Relaxed structures from a DFT study of the etch step (*N)2SiF2 + HF(g) + NH3(g) → (*N)SiF3 + *NH + NH3(g) (HF breaking the Si-N back bond, with NH3 as the proton's relay; once the site has reacted with 1 HF; the site also has a dative bond to *NH2) on β-Si3N4(0001) with 6.0 NH2 and 6.0 NH per nm²

They can include metastable forms and reference structures, such as a clean host or a free molecule. Learned potentials proposed many of the starting structures, and made any amorphous part.

A slab (F3H45N68Si45), relaxed in r2SCAN+rVV10 with the first 60 atoms held:
161
Lattice="13.1581 0 0 -6.5791 11.3953 0 0 0 25" pbc="T T F"
H 10.907 0.976 6
H 6.859 1.361 6
H 1.971 1.461 6
H 4.328 4.775 6
H 0.28 5.159 6
H 8.55 5.26 6
H -2.251 8.573 6
H 6.859 8.958 6
H 1.971 9.058 6
H 4.546 1.866 6.36
H -0.657 2.727 6.36
H 9.269 3.005 6.359
H -2.033 5.664 6.36
H 5.922 6.525 6.36
H 2.689 6.803 6.359
H 4.546 9.463 6.36
H -0.657 10.323 6.36
H -3.89 10.602 6.359
N 8.772 0 7.197
Si 10.487 0.212 7.197
Si 7.731 1.379 7.197
Si 1.52 2.207 7.197
N -0.203 2.392 7.197
N 4.609 2.426 7.197
N 8.752 2.779 7.197
N 2.193 3.798 7.197
Si 3.908 4.011 7.197
Si 1.152 5.177 7.197
Si 8.099 6.006 7.197
N -1.97 6.225 7.197
N 6.376 6.191 7.197
N 2.173 6.577 7.197
N -4.386 7.597 7.197
Si -2.672 7.809 7.197
Si 7.731 8.975 7.197
Si 1.52 9.804 7.197
N -0.203 9.989 7.197
N 4.609 10.023 7.197
N -4.406 10.375 7.197
N 4.386 0 8.649
N 10.985 1.02 8.649
N 1.97 1.372 8.649
N 6.783 1.406 8.649
Si 5.059 1.591 8.649
Si -1.152 2.42 8.649
Si 9.251 3.586 8.649
N -2.193 3.799 8.649
N 4.406 4.818 8.649
N 0.203 5.205 8.649
N 8.549 5.171 8.649
Si -1.52 5.389 8.649
Si 5.427 6.218 8.649
Si 2.672 7.384 8.649
N 4.386 7.597 8.649
N -2.173 8.617 8.649
N 1.97 8.969 8.649
N 6.782 9.003 8.649
Si 5.059 9.188 8.649
Si -1.152 10.017 8.649
Si -3.908 11.183 8.649
N 8.77 0.002 10.125
Si 10.49 0.199 10.098
Si 7.739 1.393 10.101
Si 1.499 2.213 10.095
N -0.224 2.402 10.089
N 4.632 2.422 10.091
N 8.759 2.796 10.096
Si 3.917 3.999 10.116
Si 1.158 5.191 10.12
Si 8.084 6.004 10.1
N -1.94 6.214 10.101
N 6.357 6.181 10.093
N 2.179 6.593 10.095
N -4.383 7.59 10.13
Si -2.661 7.795 10.104
Si 7.744 8.983 10.101
Si 1.508 9.808 10.098
N -0.215 9.984 10.093
N 4.62 10.013 10.092
N -4.381 10.37 10.092
N 2.195 3.803 10.179
N 10.979 1.003 11.549
N 2.003 1.334 11.453
Si 5.075 1.576 11.541
Si -1.174 2.409 11.545
Si 2.681 7.415 11.542
N 6.796 1.422 11.555
Si 9.247 3.608 11.557
N -2.191 3.805 11.646
N 4.4 4.805 11.587
N 0.238 5.211 11.605
N 8.536 5.182 11.555
Si -1.496 5.384 11.565
Si 5.417 6.218 11.554
N 4.396 7.611 11.636
N -2.161 8.598 11.558
N 1.959 8.98 11.552
N 6.809 9.035 11.56
Si 5.09 9.198 11.555
Si -1.148 9.996 11.559
Si -3.891 11.178 11.552
N -2.172 11.38 11.657
H 2.169 1.951 12.241
N -0.196 2.441 12.923
N 4.519 2.445 12.9
N 8.752 2.73 12.938
N -2.053 6.243 12.935
N 6.445 6.266 12.908
N 2.223 6.522 12.92
N -0.144 10 12.941
N 4.574 10.064 12.935
Si 10.475 0.234 13.021
Si 7.72 1.368 13.018
Si 8.129 6.04 13.006
Si -2.677 7.839 13.026
Si 7.729 8.998 13.035
Si 1.55 9.806 13.019
N -4.421 10.381 12.972
Si 3.985 4.05 13.093
Si 1.153 5.201 13.087
N 8.769 0.005 13.18
H 0.343 1.627 13.171
N -4.379 7.63 13.184
H 9.506 2.685 13.623
N 2.278 3.926 13.583
H -2.534 5.614 13.581
H 2.98 6.522 13.598
H 6.097 6.929 13.6
H 4.188 9.43 13.633
H -0.5 10.663 13.628
H 4.278 1.818 13.656
H -0.57 2.923 13.725
H -3.702 10.376 13.693
H -0.711 5.824 14.33
N 6.714 1.31 14.424
N 8.673 5.199 14.413
N -2.216 8.72 14.435
N 6.722 8.896 14.438
N 2.118 8.973 14.424
N 10.87 1.11 14.461
H 8.377 4.241 14.538
N 4.625 4.867 14.454
H 5.603 5.099 14.51
N 0.128 5.273 14.471
H 6.107 2.095 14.615
H 1.782 8.032 14.573
H -1.234 8.898 14.583
H 6.088 9.666 14.598
H 11.827 1.283 14.725
Si 2.035 3.229 15.095
H 10.335 0.813 15.265
H 7.191 1.02 15.266
H 4.15 4.91 15.34
H 0.58 5.551 15.332
H 8.631 5.721 15.276
H -2.67 8.42 15.286
H 7.235 8.679 15.282
H 2.08 9.514 15.276
F 3.155 2.14 15.393
F 0.709 2.449 15.452
F 2.203 4.272 16.289

A slab (F3H45N68Si45), relaxed in r2SCAN+rVV10 with the first 60 atoms held:
161
Lattice="13.1581 0 0 -6.5791 11.3953 0 0 0 25" pbc="T T F"
H 10.907 0.976 6
H 6.859 1.361 6
H 1.971 1.461 6
H 4.328 4.775 6
H 0.28 5.159 6
H 8.55 5.26 6
H -2.251 8.573 6
H 6.859 8.958 6
H 1.971 9.058 6
H 4.546 1.866 6.36
H -0.657 2.727 6.36
H 9.269 3.005 6.359
H -2.033 5.664 6.36
H 5.922 6.525 6.36
H 2.689 6.803 6.359
H 4.546 9.463 6.36
H -0.657 10.323 6.36
H -3.89 10.602 6.359
N 8.772 0 7.197
Si 10.487 0.212 7.197
Si 7.731 1.379 7.197
Si 1.52 2.207 7.197
N -0.203 2.392 7.197
N 4.609 2.426 7.197
N 8.752 2.779 7.197
N 2.193 3.798 7.197
Si 3.908 4.011 7.197
Si 1.152 5.177 7.197
Si 8.099 6.006 7.197
N -1.97 6.225 7.197
N 6.376 6.191 7.197
N 2.173 6.577 7.197
N -4.386 7.597 7.197
Si -2.672 7.809 7.197
Si 7.731 8.975 7.197
Si 1.52 9.804 7.197
N -0.203 9.989 7.197
N 4.609 10.023 7.197
N -4.406 10.375 7.197
N 4.386 0 8.649
N 10.985 1.02 8.649
N 1.97 1.372 8.649
N 6.783 1.406 8.649
Si 5.059 1.591 8.649
Si -1.152 2.42 8.649
Si 9.251 3.586 8.649
N -2.193 3.799 8.649
N 4.406 4.818 8.649
N 0.203 5.205 8.649
N 8.549 5.171 8.649
Si -1.52 5.389 8.649
Si 5.427 6.218 8.649
Si 2.672 7.384 8.649
N 4.386 7.597 8.649
N -2.173 8.617 8.649
N 1.97 8.969 8.649
N 6.782 9.003 8.649
Si 5.059 9.188 8.649
Si -1.152 10.017 8.649
Si -3.908 11.183 8.649
N 8.767 0.004 10.127
Si 10.486 0.2 10.099
Si 7.736 1.395 10.103
Si 1.505 2.214 10.09
N -0.221 2.402 10.095
N 4.632 2.423 10.094
N 8.764 2.794 10.098
Si 3.916 4 10.112
Si 1.159 5.189 10.119
Si 8.085 6.001 10.102
N -1.94 6.212 10.102
N 6.358 6.177 10.093
N 2.179 6.593 10.093
N 8.775 7.587 10.129
Si -2.661 7.794 10.104
Si 7.744 8.979 10.099
Si 1.505 9.808 10.099
N -0.218 9.988 10.094
N 4.618 10.015 10.092
N -4.384 10.369 10.089
N 2.196 3.802 10.168
N 2.001 1.335 11.448
Si -1.167 2.405 11.548
Si 2.679 7.413 11.541
Si 5.088 9.191 11.549
Si -3.896 11.175 11.549
N 10.973 1.003 11.556
N 6.791 1.429 11.558
Si 5.067 1.586 11.551
Si 9.255 3.606 11.558
N 4.392 4.808 11.58
N 0.242 5.199 11.599
N 8.541 5.176 11.554
Si -1.486 5.386 11.568
Si 5.417 6.216 11.553
N 4.394 7.607 11.634
N -2.171 8.606 11.553
N 1.96 8.982 11.551
N 6.803 9.02 11.553
Si -1.155 10 11.559
N -2.181 3.8 11.664
N -2.177 11.389 11.666
H 2.183 1.95 12.232
N 4.509 2.462 12.918
N 8.753 2.726 12.939
N -2.045 6.265 12.918
N 6.448 6.254 12.906
N 2.208 6.535 12.916
N -0.151 9.995 12.941
N 4.576 10.056 12.934
N -4.438 10.359 12.946
Si 10.463 0.217 13.018
Si 7.717 1.366 13.018
N -0.196 2.372 12.968
Si 8.135 6.029 13.008
Si -2.685 7.846 13.022
Si 7.721 8.981 13.028
Si 1.541 9.796 13.023
H 0.285 1.484 13.081
Si 3.954 4.074 13.086
Si 1.139 5.226 13.103
N 8.76 0 13.179
N -4.383 7.62 13.185
N 2.238 3.915 13.54
H 9.482 2.729 13.647
H -2.417 5.642 13.632
H 2.932 6.557 13.63
H 6.1 6.916 13.598
H 4.19 9.419 13.629
H -0.514 10.644 13.636
H 4.273 1.813 13.659
H -3.782 10.441 13.717
H -0.81 2.524 13.759
N 6.716 1.32 14.428
N 4.56 4.942 14.433
N 8.668 5.191 14.425
H -0.433 6.282 14.39
N -2.223 8.713 14.439
N 6.72 8.882 14.434
N 2.108 8.975 14.432
N 10.884 1.053 14.489
H 5.544 5.151 14.481
N 0.224 5.522 14.525
F 2.174 1.374 14.556
H 6.133 2.121 14.624
H 8.323 4.254 14.574
H 1.775 8.039 14.617
H -1.243 8.891 14.602
H 6.075 9.64 14.603
Si 1.92 2.913 14.846
H 11.824 0.973 14.852
H -0.27 4.768 14.978
H 10.233 0.848 15.235
H 7.18 1.003 15.268
H 4.153 4.745 15.333
H 8.624 5.737 15.274
H -2.693 8.428 15.286
H 7.224 8.645 15.278
H 2.103 9.532 15.275
F 0.509 2.949 15.569
F 2.92 3.186 16.056

A slab (F3H45N68Si45), relaxed in r2SCAN+rVV10 with the first 60 atoms held:
161
Lattice="13.1581 0 0 -6.5791 11.3953 0 0 0 25" pbc="T T F"
H 10.907 0.976 6
H 6.859 1.361 6
H 1.971 1.461 6
H 4.328 4.775 6
H 0.28 5.159 6
H 8.55 5.26 6
H -2.251 8.573 6
H 6.859 8.958 6
H 1.971 9.058 6
H 4.546 1.866 6.36
H -0.657 2.727 6.36
H 9.269 3.005 6.359
H -2.033 5.664 6.36
H 5.922 6.525 6.36
H 2.689 6.803 6.359
H 4.546 9.463 6.36
H -0.657 10.323 6.36
H -3.89 10.602 6.359
N 8.772 0 7.197
Si 10.487 0.212 7.197
Si 7.731 1.379 7.197
Si 1.52 2.207 7.197
N -0.203 2.392 7.197
N 4.609 2.426 7.197
N 8.752 2.779 7.197
N 2.193 3.798 7.197
Si 3.908 4.011 7.197
Si 1.152 5.177 7.197
Si 8.099 6.006 7.197
N -1.97 6.225 7.197
N 6.376 6.191 7.197
N 2.173 6.577 7.197
N -4.386 7.597 7.197
Si -2.672 7.809 7.197
Si 7.731 8.975 7.197
Si 1.52 9.804 7.197
N -0.203 9.989 7.197
N 4.609 10.023 7.197
N -4.406 10.375 7.197
N 4.386 0 8.649
N 10.985 1.02 8.649
N 1.97 1.372 8.649
N 6.783 1.406 8.649
Si 5.059 1.591 8.649
Si -1.152 2.42 8.649
Si 9.251 3.586 8.649
N -2.193 3.799 8.649
N 4.406 4.818 8.649
N 0.203 5.205 8.649
N 8.549 5.171 8.649
Si -1.52 5.389 8.649
Si 5.427 6.218 8.649
Si 2.672 7.384 8.649
N 4.386 7.597 8.649
N -2.173 8.617 8.649
N 1.97 8.969 8.649
N 6.782 9.003 8.649
Si 5.059 9.188 8.649
Si -1.152 10.017 8.649
Si -3.908 11.183 8.649
N 8.756 0.014 10.114
Si 10.473 0.21 10.098
Si 7.73 1.409 10.106
N -0.225 2.395 10.111
N 4.608 2.418 10.088
N 8.755 2.811 10.104
Si 3.905 4.005 10.111
Si 1.159 5.184 10.122
Si 8.087 5.998 10.098
N -1.943 6.215 10.104
N 6.366 6.188 10.085
N 2.175 6.595 10.1
N 8.78 7.577 10.119
Si -2.665 7.796 10.096
Si 7.736 8.949 10.091
Si 1.508 9.819 10.091
N -0.213 9.985 10.085
N 4.621 10.03 10.092
N -4.349 10.311 10.062
Si 1.518 2.173 10.153
N 2.185 3.786 10.167
Si -3.827 11.177 11.447
N 1.96 1.275 11.537
Si -1.218 2.399 11.521
Si 5.422 6.234 11.543
Si 2.671 7.441 11.54
N -2.184 8.628 11.545
N 6.788 8.939 11.533
N 1.948 9.004 11.545
Si -1.136 10.001 11.547
N 10.865 1.069 11.55
N 6.78 1.458 11.556
Si 5.059 1.616 11.559
Si 9.24 3.615 11.572
N 4.411 4.831 11.553
N 0.233 5.231 11.606
N 8.553 5.197 11.558
Si -1.491 5.406 11.577
N 4.386 7.617 11.628
Si 5.071 9.205 11.559
N -2.149 11.393 11.638
N -2.184 3.814 11.688
F 13.081 0.011 12.138
H 0.645 3.087 12.688
N -0.048 2.363 12.898
N 4.511 2.476 12.926
N 6.445 6.247 12.908
N -2.022 6.289 12.943
N -0.166 9.996 12.943
N 4.481 10.046 12.929
N -4.511 10.492 12.949
Si 10.421 0.238 13.014
Si 7.687 1.395 13.027
N 8.718 2.765 12.963
Si 3.95 4.089 13.046
Si 8.132 6.062 13
N 2.171 6.648 12.958
Si -2.671 7.866 13.018
Si 7.681 8.976 13.002
Si 1.527 9.82 13.02
Si 1.032 0.799 13.064
Si 1.144 5.306 13.102
N 8.722 0.028 13.172
N -4.373 7.668 13.153
N 2.258 4.042 13.371
H 3.957 1.859 13.512
H 9.48 2.73 13.637
H -2.449 5.663 13.626
H 2.94 6.602 13.625
H 6.072 6.867 13.625
H 4.031 9.411 13.586
H -0.506 10.691 13.609
H -0.521 2.669 13.748
H -3.775 10.444 13.658
H 2.026 3.225 13.918
F 2.192 1.435 14.103
N 10.857 1.181 14.405
N 6.665 1.304 14.412
N 4.524 4.949 14.433
N 8.695 5.257 14.424
N -2.277 8.799 14.415
N 6.693 8.878 14.402
F 0.246 0.319 14.466
H 5.945 2.004 14.521
N 0.107 5.19 14.47
N 2.089 9.035 14.453
H 6.063 9.657 14.54
H 8.374 4.309 14.563
H 5.515 5.047 14.59
H -0.634 5.864 14.583
H -1.308 9.012 14.596
H 1.762 8.101 14.651
H 11.771 0.986 14.797
H 10.162 1.121 15.136
H 7.227 8.72 15.247
H 7.115 1.074 15.286
H 4.031 4.719 15.285
H 0.578 4.995 15.341
H 8.621 5.799 15.273
H -2.765 8.525 15.256
H 2.077 9.619 15.277
